Relaxed structures: Au(111) on ZnWO4(010) (wolframite structure)

The metal film is strained to fit the substrate, and the learned potential PET-MAD placed it. DFT then relaxed the substrate's upper half and the film's two nearest planes, with the rest of the film rigid.

The strained film alone (40 Au atoms), relaxed in r2SCAN+rVV10:
40
Lattice="-4.9013 0 0 0.1142 -13.9706 0 0 0 31.4428" pbc="T T F"
Au -0.978 -13.153 18.087
Au -3.443 -11.757 18.101
Au -1.005 -10.361 18.087
Au -3.466 -8.963 18.085
Au -1.026 -7.566 18.089
Au -3.488 -6.17 18.096
Au -1.049 -4.772 18.086
Au -3.512 -3.375 18.094
Au -1.071 -1.978 18.09
Au -3.531 -0.582 18.086
Au -2.576 -13.14 20.591
Au -0.137 -11.743 20.593
Au -2.599 -10.345 20.59
Au -0.16 -8.948 20.592
Au -2.622 -7.552 20.592
Au -0.182 -6.154 20.592
Au -2.644 -4.757 20.591
Au -0.205 -3.36 20.593
Au -2.667 -1.963 20.592
Au -0.228 -0.566 20.591
Au -4.17 -13.115 23.03
Au -1.731 -11.718 23.03
Au -4.193 -10.321 23.03
Au -1.754 -8.924 23.03
Au -4.216 -7.527 23.03
Au -1.776 -6.13 23.03
Au -4.239 -4.733 23.03
Au -1.799 -3.336 23.03
Au -4.261 -1.939 23.03
Au -1.822 -0.542 23.03
Au -0.903 -13.115 25.397
Au -3.365 -11.718 25.397
Au -0.925 -10.321 25.397
Au -3.387 -8.924 25.397
Au -0.948 -7.527 25.397
Au -3.41 -6.13 25.397
Au -0.971 -4.733 25.397
Au -3.433 -3.336 25.397
Au -0.994 -1.939 25.397
Au -3.456 -0.542 25.397

The substrate's slab alone (48 O, 12 W and 12 Zn atoms), relaxed in r2SCAN+rVV10:
72
Lattice="-4.9013 0 0 0.1142 -13.9706 0 0 0 31.4428" pbc="T T F"
O -2.002 -12.769 5.503
O -0.241 -10.504 5.5
O -2.04 -8.113 5.503
O -0.279 -5.847 5.5
O -2.078 -3.456 5.503
O -0.317 -1.19 5.5
Zn -3.553 -13.964 6.032
Zn -3.591 -9.308 6.032
Zn -3.629 -4.651 6.032
W -1.123 -11.633 6.558
W -1.161 -6.977 6.558
W -1.199 -2.32 6.558
O -4.516 -12.67 7.081
O -2.633 -10.606 7.081
O -4.554 -8.013 7.081
O -2.671 -5.949 7.081
O -4.592 -3.357 7.081
O -2.709 -1.292 7.081
O -2.045 -12.655 8.256
O -0.21 -10.627 8.253
O -2.083 -7.998 8.256
O -0.248 -5.97 8.253
O -2.121 -3.341 8.256
O -0.286 -1.313 8.253
W -3.578 -11.645 8.725
W -3.616 -6.988 8.725
W -3.654 -2.331 8.725
Zn -1.148 -9.316 9.477
Zn -1.187 -4.659 9.477
Zn -1.225 -0.002 9.477
O -4.322 -12.837 9.826
O -2.84 -10.447 9.826
O -4.36 -8.18 9.826
O -2.878 -5.79 9.826
O -4.398 -3.523 9.826
O -2.916 -1.134 9.826
O -1.871 -12.837 11.219
O -0.389 -10.447 11.219
O -1.909 -8.18 11.219
O -0.427 -5.79 11.219
O -1.947 -3.523 11.219
O -0.465 -1.134 11.219
Zn -3.599 -9.314 11.568
Zn -3.637 -4.657 11.568
Zn -3.675 -0.001 11.568
W -1.13 -11.642 12.32
W -1.168 -6.985 12.32
W -1.206 -2.328 12.32
O -4.498 -12.658 12.79
O -2.663 -10.629 12.789
O -4.536 -8.001 12.79
O -2.701 -5.973 12.789
O -4.574 -3.344 12.79
O -2.739 -1.316 12.789
O -2.073 -12.677 13.963
O -0.19 -10.613 13.963
O -2.111 -8.02 13.963
O -0.228 -5.957 13.963
O -2.149 -3.364 13.963
O -0.266 -1.3 13.963
W -3.583 -11.647 14.486
W -3.621 -6.99 14.486
W -3.659 -2.333 14.486
Zn -1.151 -9.318 15.011
Zn -1.19 -4.661 15.011
Zn -1.228 -0.004 15.011
O -4.463 -12.779 15.541
O -2.702 -10.513 15.54
O -4.501 -8.122 15.541
O -2.74 -5.856 15.54
O -4.539 -3.465 15.541
O -2.778 -1.2 15.54

The strained film alone (40 Au atoms), relaxed in r2SCAN+rVV10:
40
Lattice="-4.9013 0 0 0.1142 -13.9706 0 0 0 31.4428" pbc="T T F"
Au -0.864 -13.166 17.502
Au -3.326 -11.769 17.502
Au -0.887 -10.372 17.502
Au -3.349 -8.975 17.502
Au -0.909 -7.578 17.502
Au -3.371 -6.181 17.502
Au -0.932 -4.783 17.502
Au -3.394 -3.386 17.502
Au -0.955 -1.989 17.502
Au -3.417 -0.592 17.502
Au -2.504 -13.164 20.024
Au -0.065 -11.767 20.024
Au -2.527 -10.37 20.024
Au -0.087 -8.973 20.024
Au -2.549 -7.576 20.024
Au -0.11 -6.179 20.024
Au -2.572 -4.782 20.024
Au -0.133 -3.385 20.024
Au -2.595 -1.988 20.024
Au -0.156 -0.591 20.024
Au -4.123 -13.153 22.467
Au -1.684 -11.756 22.467
Au -4.146 -10.359 22.467
Au -1.707 -8.962 22.467
Au -4.169 -7.565 22.467
Au -1.73 -6.167 22.467
Au -4.192 -4.77 22.467
Au -1.752 -3.373 22.467
Au -4.215 -1.976 22.467
Au -1.775 -0.579 22.467
Au -0.856 -13.153 24.834
Au -3.318 -11.756 24.834
Au -0.879 -10.359 24.834
Au -3.341 -8.962 24.834
Au -0.901 -7.565 24.834
Au -3.363 -6.167 24.834
Au -0.924 -4.77 24.834
Au -3.386 -3.373 24.834
Au -0.947 -1.976 24.834
Au -3.409 -0.579 24.834
